Relaxed surfaces of WB (Cmcm)

Miller indices refer to the conventional cell with roughly a = 3.2 Å, b = 8.5 Å, c = 3.1 Å. A slab's termination, or an adsorbate's site, needn't be the most stable one. Unless it was free, the lattice is the bulk crystal's, which may come from another functional.

A (111) slab (14 B and 14 W atoms), relaxed in r2SCAN:
28
Lattice="4.4249 0 0 -1.1292 4.3701 0 0 0 28.3875" pbc="T T F"
B 2.819 4.246 7.394
B 1.768 2.836 7.615
W 1.737 0.46 7.723
W -0.47 2.215 8.011
B 0.617 3.604 9.546
W 2.809 4.275 9.748
W 1.756 1.621 10.096
B -0.459 2.296 10.261
B 2.886 3.029 11.651
W 0.663 3.721 11.823
W 4.008 1.073 12.276
B 1.8 1.754 12.442
B 0.727 2.483 13.779
W 2.936 3.171 13.962
W 1.856 0.531 14.426
B 4.066 1.219 14.609
B 2.992 1.948 15.946
W 0.785 2.629 16.112
W 3 4.351 16.565
B 1.907 0.673 16.737
B 0.826 1.406 18.127
W 3.037 2.081 18.292
W 0.854 3.797 18.639
B 4.176 0.099 18.841
W 0.838 1.487 20.377
W 3.055 3.242 20.664
B 3.024 0.866 20.773
B 0.844 3.827 20.993

A (130) slab (14 B and 14 W atoms), relaxed in r2SCAN:
28
Lattice="3.0962 0 0 0 6.3529 0 0 0 28.1359" pbc="T T F"
B 0.774 3.918 7.392
B 2.322 3.256 7.528
W 0.774 1.628 7.776
W 2.322 5.543 7.941
B 0.774 6.226 9.468
W 0.774 3.862 9.733
W 2.322 1.541 9.999
B 2.322 5.501 10.224
B 0.774 2.244 11.593
W 0.774 6.26 11.803
W 2.322 3.883 12.082
B 2.322 1.545 12.372
B 0.774 4.606 13.675
W 0.774 2.282 13.942
W 2.322 6.247 14.194
B 2.322 3.924 14.461
B 0.774 0.631 15.764
W 0.774 4.646 16.054
W 2.322 2.269 16.333
B 2.322 6.285 16.543
B 0.774 3.028 17.912
W 0.774 0.635 18.137
W 2.322 4.667 18.403
B 2.322 2.304 18.668
W 0.774 2.986 20.195
W 2.322 0.548 20.36
B 0.774 5.274 20.608
B 2.322 4.611 20.744

A (010) slab (8 B and 8 W atoms), relaxed in r2SCAN:
16
Lattice="3.0962 0 0 0 3.1612 0 0 0 30.6154" pbc="T T F"
B 0.774 0 7.606
W 2.322 1.581 8.054
W 0.774 0 9.882
B 2.322 1.581 10.541
B 0.774 1.581 11.609
W 2.322 0 12.303
W 0.774 1.581 14.09
B 2.322 0 14.792
B 0.774 0 15.824
W 2.322 1.581 16.525
W 0.774 0 18.313
B 2.322 1.581 19.006
B 0.774 1.581 20.074
W 2.322 0 20.734
W 0.774 1.581 22.561
B 2.322 0 23.01

A (081) slab (22 B and 22 W atoms), relaxed in r2SCAN:
44
Lattice="3.1612 0 0 1.5806 13.0866 0 0 0 26.2631" pbc="T T F"
B 1.58 12.545 7.599
W 1.581 0.975 7.673
B 1.58 9.562 8.608
W 3.161 11.153 8.555
W 3.162 3.04 8.788
B 1.581 4.772 8.971
B 1.58 6.534 9.42
W 3.161 8.245 9.501
W 3.161 0.163 9.755
B 1.581 1.842 9.907
B 1.58 3.656 10.4
W 3.16 5.359 10.501
W 1.581 10.295 10.749
B 3.161 11.979 10.885
B 1.581 0.717 11.398
W 3.161 2.405 11.543
W 1.58 7.357 11.706
B 3.161 9.038 11.874
B 3.161 10.856 12.386
W 1.581 12.544 12.547
W 1.581 4.452 12.726
B 3.162 6.136 12.896
B 3.161 7.92 13.367
W 1.58 9.603 13.538
W 1.581 1.511 13.716
B 3.161 3.199 13.878
B 3.161 5.018 14.389
W 1.581 6.699 14.557
W 3.161 11.651 14.72
B 3.161 0.252 14.865
B 3.161 2.077 15.378
W 1.581 3.76 15.514
W 3.162 8.697 15.762
B 1.581 10.4 15.863
B 1.581 12.214 16.356
W 1.581 0.806 16.508
W 3.161 5.811 16.762
B 1.581 7.522 16.843
B 1.581 9.283 17.292
W 3.161 11.016 17.475
W 3.161 2.903 17.709
B 1.581 4.493 17.655
W 1.58 13.08 18.59
B 1.581 1.511 18.664

A (170) slab (20 B and 20 W atoms), relaxed in r2SCAN:
40
Lattice="3.0962 0 0 0 11.8443 0 0 0 26.1844" pbc="T T F"
W 0.774 8.578 7.623
B 2.322 10.112 7.604
B 0.774 4.625 8.623
W 2.322 6.388 8.594
W 0.774 11.453 8.633
B 2.322 1.208 8.742
B 2.322 4.156 9.138
W 0.774 2.54 9.648
W 2.322 9.286 9.74
B 0.774 7.544 9.795
W 0.774 5.404 10.84
B 2.322 7.131 10.753
W 2.322 0.369 10.877
B 0.774 10.525 10.94
W 2.322 3.328 11.927
B 2.322 10.128 11.929
B 0.774 1.614 12.032
W 0.774 8.394 11.977
B 2.322 1.235 13.024
W 2.322 6.25 13.031
B 0.774 4.54 13.16
W 0.774 11.369 13.154
B 2.322 4.161 14.152
W 2.322 9.225 14.208
W 0.774 2.447 14.258
B 0.774 7.491 14.255
B 2.322 7.095 15.244
W 2.322 0.371 15.344
W 0.774 5.406 15.307
B 0.774 10.488 15.432
W 0.774 8.334 16.444
B 2.322 10.076 16.39
W 2.322 3.235 16.536
B 0.774 1.619 17.047
B 0.774 4.567 17.442
B 2.322 1.15 17.562
W 2.322 6.167 17.552
W 0.774 11.232 17.591
B 0.774 7.508 18.58
W 2.322 9.041 18.561

A (061) slab (18 B and 18 W atoms), relaxed in r2SCAN:
36
Lattice="3.1612 0 0 1.5806 10.2055 0 0 0 25.9824" pbc="T T F"
W 1.58 9.964 7.514
B 3.161 8.437 7.587
W 1.58 1.926 8.422
B 3.161 3.663 8.44
W 1.581 7.163 8.639
B 3.161 5.479 8.718
B 3.161 0.84 9.656
W 3.161 9.367 9.656
W 1.579 4.4 9.896
B 3.161 2.697 9.971
W 3.161 6.508 10.9
B 1.58 8.206 10.899
W 1.58 1.551 11.226
B 1.58 10.069 11.241
W 3.161 3.703 12.203
B 1.581 5.4 12.197
B 1.581 7.239 12.493
W 3.161 8.931 12.496
W 3.161 0.893 13.486
B 1.58 2.585 13.49
B 1.58 4.423 13.785
W 3.162 6.121 13.78
B 3.161 9.961 14.741
W 1.581 8.273 14.756
B 1.581 1.618 15.083
W 3.161 3.316 15.082
B 3.162 7.126 16.011
W 1.582 5.424 16.087
W 3.161 0.457 16.326
B 3.162 8.984 16.327
W 1.581 2.661 17.344
B 3.162 4.345 17.265
B 3.162 6.161 17.542
W 1.581 7.898 17.561
B 3.161 1.387 18.396
W 3.161 10.065 18.468

A (150) slab (14 B and 14 W atoms), relaxed in r2SCAN:
28
Lattice="3.0962 0 0 0 8.9627 0 0 0 24.513" pbc="T T F"
W 0.774 8.511 7.549
B 2.322 1.065 7.695
B 0.774 4.457 8.066
W 2.322 6.204 8.26
B 2.322 3.93 8.545
W 0.774 2.274 8.816
B 0.774 7.212 9.589
W 2.322 8.923 9.739
W 0.774 4.969 10.364
B 2.322 6.683 10.497
B 0.774 1.059 11.046
W 2.322 2.768 11.161
W 0.774 7.797 11.874
B 2.322 0.55 11.983
B 0.774 3.823 12.53
W 2.322 5.539 12.639
W 0.774 1.605 13.352
B 2.322 3.315 13.467
B 0.774 6.653 14.016
W 2.322 8.367 14.149
W 0.774 4.413 14.774
B 2.322 6.124 14.924
W 2.322 2.099 15.697
B 0.774 0.444 15.968
W 0.774 7.132 16.253
B 2.322 8.879 16.447
B 0.774 3.309 16.818
W 2.322 4.826 16.964

A (041) slab (14 B and 14 W atoms), relaxed in r2SCAN:
28
Lattice="3.1612 0 0 1.5806 7.4981 0 0 0 25.814" pbc="T T F"
W 3.163 0.023 7.524
B 3.162 5.906 7.687
B 3.162 4.038 7.769
W 1.581 2.331 8.037
W 1.581 5.01 9.082
B 3.162 1.454 9.43
B 3.162 3.351 9.438
W 3.161 7.269 9.701
W 1.581 2.433 10.853
B 3.162 0.769 11.167
B 1.581 6.397 11.173
W 3.162 4.716 11.463
W 3.161 7.371 12.614
B 1.58 3.832 12.918
B 1.581 5.704 12.896
W 3.161 2.165 13.2
W 3.16 4.82 14.351
B 1.58 1.269 14.648
B 1.58 3.139 14.641
W 1.58 7.103 14.961
W 3.161 2.267 16.113
B 1.58 0.583 16.384
B 3.16 6.185 16.376
W 1.58 4.526 16.732
W 1.58 7.204 17.777
B 3.161 5.498 18.045
B 3.16 3.63 18.127
W 1.579 2.015 18.29

A (031) slab (20 B and 20 W atoms), relaxed in r2SCAN:
40
Lattice="3.1612 0 0 0 12.561 0 0 0 24.8854" pbc="T T F"
B 0 1.887 7.543
W 0 10.504 7.769
W 1.581 0.305 7.962
B 1.581 8.943 8.162
B 1.581 7.116 8.496
W 1.581 3.087 8.629
W 0 5.466 8.97
B 0 1.502 9.249
B 0 12.184 9.474
W 0 8.239 9.663
W 1.581 10.565 9.97
B 1.581 6.641 10.243
B 1.581 4.783 10.482
W 1.581 0.8 10.755
W 0 3.164 10.989
B 0 11.756 11.279
B 0 9.906 11.55
W 0 5.929 11.78
W 1.581 8.284 12.057
B 1.581 4.317 12.299
B 1.581 2.488 12.586
W 1.581 11.082 12.828
W 0 0.876 13.105
B 0 9.46 13.335
B 0 7.61 13.606
W 0 3.642 13.897
W 1.581 6.005 14.13
B 1.581 2.022 14.404
B 1.581 0.164 14.642
W 1.581 8.802 14.915
W 0 11.127 15.222
B 0 7.182 15.411
B 0 5.303 15.637
W 0 1.339 15.916
W 1.581 3.718 16.256
B 1.581 12.25 16.389
B 1.581 10.423 16.723
W 1.581 6.501 16.923
W 0 8.862 17.116
B 0 4.919 17.343

A (021) slab (12 B and 12 W atoms), relaxed in r2SCAN:
24
Lattice="3.1612 0 0 1.5806 5.2404 0 0 0 29.0911" pbc="T T F"
B 3.161 2.567 7.543
W 1.581 1.097 8.249
W 1.581 3.928 8.388
B 3.162 2.495 9.292
B 3.161 0.717 9.863
W 3.162 4.473 10.662
W 1.58 2.117 10.914
B 3.161 0.627 11.72
B 1.581 4.114 12.35
W 3.162 2.628 13.207
W 1.58 0.274 13.39
B 1.581 4.04 14.226
B 1.581 2.287 14.865
W 3.161 0.812 15.701
W 3.161 3.698 15.884
B 1.58 2.213 16.741
B 1.58 0.459 17.371
W 1.581 4.21 18.177
W 3.161 1.854 18.429
B 1.58 0.369 19.228
B 3.161 3.832 19.799
W 1.58 2.398 20.703
W 1.58 5.229 20.842
B 3.161 3.759 21.548
